Relaxed surfaces of Zr3N (R-3c)

Miller indices refer to the conventional cell with roughly a = 5.7 Å, c = 15.7 Å. A slab's termination, or an adsorbate's site, needn't be the most stable one. Unless it was free, the lattice is the bulk crystal's, which may come from another functional.

A (11-23) slab (20 N and 60 Zr atoms), relaxed in r2SCAN:
80
Lattice="9.8241 0 0 -3.2747 11.9151 0 0 0 27.4702" pbc="T T F"
Zr 8.335 1.118 8.624
N 0.045 2.647 8.628
Zr 6.585 7.275 8.559
N -1.604 8.738 8.596
Zr 4.961 1.004 8.691
Zr 1.72 1.164 8.688
Zr 3.165 7.036 8.696
Zr -0.021 7.152 8.724
N 6.509 5.277 8.815
Zr 4.799 4.19 9.037
Zr 1.502 4.33 9.03
Zr 8.31 4.257 9.015
Zr -0.101 10.303 9.035
Zr 3.301 10.26 9.042
Zr 6.698 10.375 9.07
N 3.318 0.393 10.03
N 1.601 6.356 10.02
Zr -0.056 2.41 11.033
Zr 3.338 2.411 11.033
Zr -1.735 8.425 11.012
Zr 1.693 8.414 11.012
Zr 6.547 2.434 11.097
Zr 4.895 8.452 11.069
N 4.933 4.054 11.215
N 3.284 10.022 11.233
Zr 6.446 5.728 11.332
Zr 3.253 5.607 11.383
Zr 1.645 11.558 11.405
Zr 0.076 5.669 11.5
Zr -1.542 11.654 11.503
Zr 4.819 11.656 11.495
N 8.204 1.759 12.511
N 6.525 7.683 12.472
Zr 4.853 3.811 13.484
Zr 8.249 3.798 13.454
Zr 3.209 9.725 13.488
Zr 6.609 9.738 13.461
Zr 1.659 3.85 13.642
Zr -0.013 9.787 13.597
N 0 5.4 13.735
N -1.637 11.358 13.735
Zr -1.659 6.95 13.828
Zr 0.013 1.013 13.874
Zr 3.215 1.063 14.009
Zr 6.615 1.076 13.982
Zr 1.575 7.002 14.016
Zr 4.971 6.989 13.986
N 3.299 3.117 14.998
N 1.62 9.041 14.96
Zr -0.076 5.131 15.97
Zr -1.732 11.061 15.967
Zr 1.73 11.06 15.975
Zr 3.378 5.072 16.138
Zr 6.571 5.193 16.087
Zr 4.905 11.157 16.065
N 6.541 0.778 16.237
N 4.891 6.746 16.255
Zr 4.929 2.348 16.401
Zr 0.056 8.39 16.438
Zr 3.277 8.366 16.373
Zr 6.486 8.389 16.437
Zr 1.735 2.375 16.458
Zr 8.131 2.386 16.458
N 6.506 10.407 17.44
N 8.224 4.444 17.451
Zr 3.126 0.425 18.4
Zr 0.101 0.497 18.435
Zr 6.523 0.54 18.428
Zr -1.502 6.47 18.44
Zr 5.025 6.61 18.433
Zr 1.514 6.543 18.455
Zr 0.021 3.648 18.746
N 3.316 5.523 18.655
Zr 6.659 3.765 18.774
N -0.045 8.153 18.842
Zr -1.72 9.636 18.782
Zr 1.489 9.682 18.846
Zr 4.863 9.797 18.779
N 1.604 2.062 18.874
Zr 3.24 3.525 18.912

A (11-23) slab (10 N and 30 Zr atoms), relaxed in r2SCAN with the first 16 atoms held:
40
Lattice="6.1785 0 0 2.6035 9.4729 0 0 0 26.4695" pbc="T T F"
N 4.061 3.978 11.487
Zr 1.214 1.286 12.488
Zr 2.122 4.589 12.488
Zr 2.91 7.691 12.603
N 7.15 6.525 12.734
Zr 5.212 5.36 12.865
Zr 4.304 2.292 12.981
Zr 5.999 8.461 12.981
N 4.061 9.072 13.981
Zr 5.697 0.211 14.982
Zr 7.393 6.38 14.982
Zr 6.485 3.312 15.098
N 4.547 2.147 15.228
Zr 2.608 0.981 15.359
Zr 3.396 4.082 15.475
Zr 4.304 7.386 15.475
Zr 4.681 3.91 7.627
N 3.608 5.799 7.633
Zr 3.91 0.626 7.664
Zr 5.529 6.991 7.682
Zr 0.76 1.497 8.03
Zr 1.62 4.773 8.043
Zr 2.425 7.686 8.03
N 6.685 8.355 8.997
Zr 3.819 5.658 10.025
Zr 4.731 8.97 9.986
Zr 2.923 2.59 10.081
N 0.976 1.446 10.224
Zr 5.229 0.264 10.365
Zr 5.979 3.362 10.467
Zr 6.906 6.672 10.49
N 1.457 4.696 16.452
Zr 4.692 2.152 17.451
Zr 5.724 5.332 17.462
Zr 6.528 8.275 17.478
Zr 1.656 3.006 17.787
Zr 2.651 6.029 17.768
N 4.562 7.174 17.9
Zr 3.596 9.137 17.905
N 5.268 0.278 18.005

A (01-12) slab (6 N and 18 Zr atoms), relaxed in r2SCAN with the first 8 atoms held:
24
Lattice="5.672 0 0 0 6.1785 0 0 0 26.0434" pbc="T T F"
Zr 0.989 2.424 11.665
Zr 1.847 5.513 11.665
N 0 0.486 12.295
N 2.836 3.575 12.295
Zr 3.825 1.637 12.925
Zr 4.683 4.726 12.925
Zr 0.858 0.729 14.378
Zr 1.978 3.818 14.378
Zr 4.603 1.933 7.624
Zr 3.905 5.022 7.624
N 5.67 0.059 8.069
N 2.838 3.148 8.069
Zr 1.86 1.145 8.69
Zr 0.976 4.234 8.69
Zr 4.791 0.248 10.25
Zr 3.717 3.337 10.25
Zr 4.701 2.896 15.801
Zr 3.807 5.985 15.801
N 0.016 0.978 16.482
N 2.82 4.067 16.482
Zr 1.884 2.14 17.08
Zr 0.952 5.229 17.08
Zr 4.652 1.154 18.35
Zr 3.856 4.243 18.35

A (10-10) slab (14 N and 42 Zr atoms), relaxed in r2SCAN:
56
Lattice="5.672 0 0 0 15.7178 0 0 0 24.9756" pbc="T T F"
Zr 1.24 3.799 7.569
Zr 4.432 11.658 7.569
Zr 4.524 1.313 7.689
Zr 4.601 6.688 7.71
Zr 1.148 9.172 7.689
Zr 1.071 14.546 7.71
N 2.929 2.707 7.819
N 2.743 10.566 7.819
N 0.047 7.856 9.113
N 5.625 15.715 9.113
Zr 1.835 1.294 9.201
Zr 3.895 4.039 9.214
Zr 3.837 9.153 9.201
Zr 1.777 11.898 9.214
Zr 1.897 6.494 9.266
Zr 3.775 14.353 9.266
Zr 4.805 1.3 10.834
Zr 4.706 6.573 10.772
Zr 0.867 9.159 10.834
Zr 0.966 14.432 10.772
N 2.892 5.261 10.871
N 2.78 13.12 10.871
Zr 1.063 3.935 10.956
Zr 4.609 11.794 10.956
Zr 3.865 3.936 12.416
Zr 1.807 11.795 12.416
N 0 2.62 12.488
Zr 1.99 6.549 12.488
N 0 10.479 12.488
Zr 3.682 14.408 12.488
Zr 1.807 1.303 12.56
Zr 3.865 9.162 12.56
Zr 4.609 1.304 14.02
Zr 1.063 9.163 14.02
Zr 0.867 3.939 14.141
N 2.892 7.837 14.105
Zr 4.805 11.798 14.141
N 2.78 15.696 14.105
Zr 4.706 6.525 14.203
Zr 0.966 14.384 14.203
Zr 1.897 6.604 15.71
Zr 3.775 14.463 15.71
Zr 1.777 1.2 15.762
Zr 3.837 3.945 15.774
Zr 3.895 9.059 15.762
Zr 1.835 11.804 15.774
N 0.047 5.242 15.862
N 5.625 13.101 15.862
N 2.743 2.533 17.157
N 2.929 10.391 17.157
Zr 1.148 3.926 17.286
Zr 4.601 6.411 17.266
Zr 4.524 11.785 17.286
Zr 1.071 14.27 17.266
Zr 4.432 1.441 17.406
Zr 1.24 9.299 17.406

A (11-26) slab (12 N and 36 Zr atoms), relaxed in r2SCAN:
48
Lattice="8.3872 0 0 -3.8358 9.0444 0 0 0 25.3817" pbc="T T F"
Zr 2.318 4.419 7.65
Zr 3.8 1.746 7.763
N 4.576 3.757 7.763
Zr 1.131 7.534 7.779
N 0.355 3.691 8.05
Zr 6.716 3.038 8.11
Zr 5.2 5.804 8.267
Zr 4.011 8.821 8.334
Zr 1.14 2.289 9.526
Zr -0.151 5.307 9.458
Zr -1.403 8.225 9.497
N 4.877 7.435 9.751
N 0.69 7.393 9.851
Zr 5.3 0.475 10.131
Zr 4.157 3.486 10.129
Zr 2.786 6.578 10.117
Zr 5.646 6.064 11.417
Zr 4.504 9.022 11.357
Zr 7.01 2.869 11.452
N 0.721 2.071 11.748
N 4.929 2.087 11.71
Zr 2.824 1.272 12.011
Zr 0.302 7.168 12.029
Zr 1.472 4.167 12.125
Zr 4.511 3.706 13.257
Zr 5.681 0.705 13.352
Zr 3.159 6.601 13.371
N 5.262 5.802 13.634
N 1.054 5.786 13.672
Zr -1.027 5.004 13.93
Zr 0.337 1.809 13.965
Zr -2.357 7.895 14.025
Zr 3.197 1.295 15.265
Zr 1.826 4.387 15.252
Zr 0.683 7.398 15.251
N 5.293 0.48 15.531
N 1.106 0.438 15.631
Zr 6.134 2.566 15.923
Zr 4.842 5.584 15.855
Zr 3.55 8.693 15.884
Zr -1.864 8.096 17.047
Zr 0.782 2.069 17.115
N 5.628 4.182 17.332
Zr -0.733 4.835 17.272
Zr 4.852 0.339 17.602
N 1.407 4.116 17.618
Zr 2.183 6.127 17.619
Zr 3.665 3.454 17.732
